Relaxed structures: Fm-3m ThSe(100) on P-6m2 WC(10-10)

4 cells of ThSe(100) on 9 of WC(10-10), with [01-1] along [0001]; the film is strained by +4.0% and +1.4% in the plane and −0.8% along its normal. The learned potential PET-MAD placed the film on the substrate, for up to three pairs of terminations. DFT then relaxed up to 6 Å on each side of the interface, with the rest of the substrate held and the rest of the film rigid, and the same atoms of each slab alone.

The interface (45 C, 16 Se, 16 Th and 45 W atoms), relaxed in r2SCAN+rVV10:
122
Lattice="8.4986 0 0 0 8.7147 0 0 0 35.84" pbc="T T F"
W 2.83 0 6.568
W 5.663 0 6.568
W 8.496 0 6.568
W 2.83 2.904 6.568
W 5.663 2.904 6.568
W 8.496 2.904 6.568
W 2.83 5.809 6.568
W 5.663 5.809 6.568
W 8.496 5.809 6.568
C 1.413 1.452 7.294
C 4.246 1.452 7.294
C 7.079 1.452 7.294
C 1.413 4.357 7.294
C 4.246 4.357 7.294
C 7.079 4.357 7.294
C 1.413 7.262 7.294
C 4.246 7.262 7.294
C 7.079 7.262 7.294
W 2.831 1.452 8.999
W 5.664 1.452 8.999
W 8.497 1.452 8.999
W 2.831 4.357 8.999
W 5.664 4.357 8.999
W 8.497 4.357 8.999
W 2.831 7.262 8.999
W 5.664 7.262 8.999
W 8.497 7.262 8.999
C 1.411 0 9.855
C 4.244 0 9.855
C 7.077 0 9.855
C 1.411 2.905 9.855
C 4.244 2.905 9.855
C 7.077 2.905 9.855
C 1.411 5.81 9.855
C 4.244 5.81 9.855
C 7.077 5.81 9.855
W 0 0 11.529
W 2.833 0 11.529
W 5.666 0 11.529
W 0 2.905 11.529
W 2.833 2.905 11.529
W 5.666 2.905 11.529
W 0 5.81 11.529
W 2.833 5.81 11.529
W 5.666 5.81 11.529
C 1.416 1.452 12.367
C 4.249 1.452 12.367
C 7.082 1.452 12.367
C 1.416 4.357 12.367
C 4.249 4.357 12.367
C 7.082 4.357 12.367
C 1.416 7.262 12.367
C 4.249 7.262 12.367
C 7.082 7.262 12.367
W 0.001 1.443 14.049
W 5.664 1.443 14.049
W 0.005 4.358 14.028
W 2.832 4.358 14.049
W 5.661 4.358 14.026
W 0.001 7.272 14.05
W 5.664 7.272 14.049
W 2.833 1.451 14.057
W 2.833 7.264 14.057
C 7.083 2.888 14.839
C 7.083 5.827 14.841
C 1.418 0 14.902
C 4.248 0 14.902
C 7.083 0 14.947
C 1.427 2.907 14.877
C 4.238 2.906 14.872
C 1.427 5.808 14.878
C 4.238 5.809 14.873
W 5.687 2.935 16.501
W 8.472 2.934 16.503
W 5.687 5.78 16.504
W 8.473 5.781 16.506
W 2.833 0.001 16.552
W 5.673 0 16.64
W 8.49 0 16.637
W 2.835 2.917 16.591
W 2.835 5.799 16.591
C 7.081 4.357 17.107
C 1.423 1.454 17.293
C 4.244 1.455 17.295
C 4.318 4.357 17.345
C 1.424 7.262 17.292
C 4.244 7.261 17.295
C 1.346 4.357 17.379
C 7.086 1.522 17.573
C 7.086 7.194 17.576
Th 0.618 2.148 19.37
Th 5.136 2.119 19.359
Th 0.619 6.579 19.375
Th 5.134 6.606 19.364
Se 2.863 0.014 20.217
Se 2.875 4.379 20.313
Se 7.114 4.369 20.262
Se 7.134 0.006 20.396
Se 0.751 2.227 22.944
Se 4.99 2.215 22.943
Se 0.74 6.569 22.942
Se 5 6.582 22.938
Th 2.862 0.041 23.162
Th 7.127 0.066 23.224
Th 2.879 4.415 23.169
Th 7.109 4.41 23.191
Se 2.875 3.932 25.951
Se 7.125 3.932 25.951
Se 2.875 8.29 25.951
Se 7.125 8.29 25.951
Th 0.75 1.74 26.173
Th 4.999 1.74 26.173
Th 0.75 6.098 26.173
Th 4.999 6.098 26.173
Th 2.897 3.464 28.733
Th 7.146 3.464 28.733
Th 2.897 7.821 28.733
Th 7.146 7.821 28.733
Se 0.773 1.302 29.225
Se 5.022 1.302 29.225
Se 0.773 5.66 29.225
Se 5.022 5.66 29.225

The strained slab of Fm-3m ThSe(100) alone (16 Se and 16 Th atoms), relaxed in r2SCAN+rVV10:
32
Lattice="8.4986 0 0 0 8.7147 0 0 0 22.4" pbc="T T F"
Se 2.895 0.114 6.538
Se 7.143 0.114 6.537
Se 2.894 4.471 6.537
Se 7.144 4.471 6.539
Th 0.768 2.309 7.079
Th 5.02 2.301 7.081
Th 0.771 6.659 7.081
Th 5.017 6.667 7.079
Th 2.916 4.103 9.623
Th 7.187 4.101 9.624
Th 2.937 8.458 9.623
Th 7.165 8.461 9.624
Se 0.806 1.897 9.919
Se 5.053 1.919 9.923
Se 0.803 6.276 9.923
Se 5.055 6.255 9.919
Se 2.953 3.925 12.608
Se 7.203 3.925 12.608
Se 2.953 8.282 12.608
Se 7.203 8.282 12.608
Th 0.828 1.733 12.83
Th 5.077 1.733 12.83
Th 0.828 6.09 12.83
Th 5.077 6.09 12.83
Th 2.975 3.456 15.39
Th 7.224 3.456 15.39
Th 2.975 7.813 15.39
Th 7.224 7.813 15.39
Se 0.851 1.295 15.882
Se 5.1 1.295 15.882
Se 0.851 5.652 15.882
Se 5.1 5.652 15.882
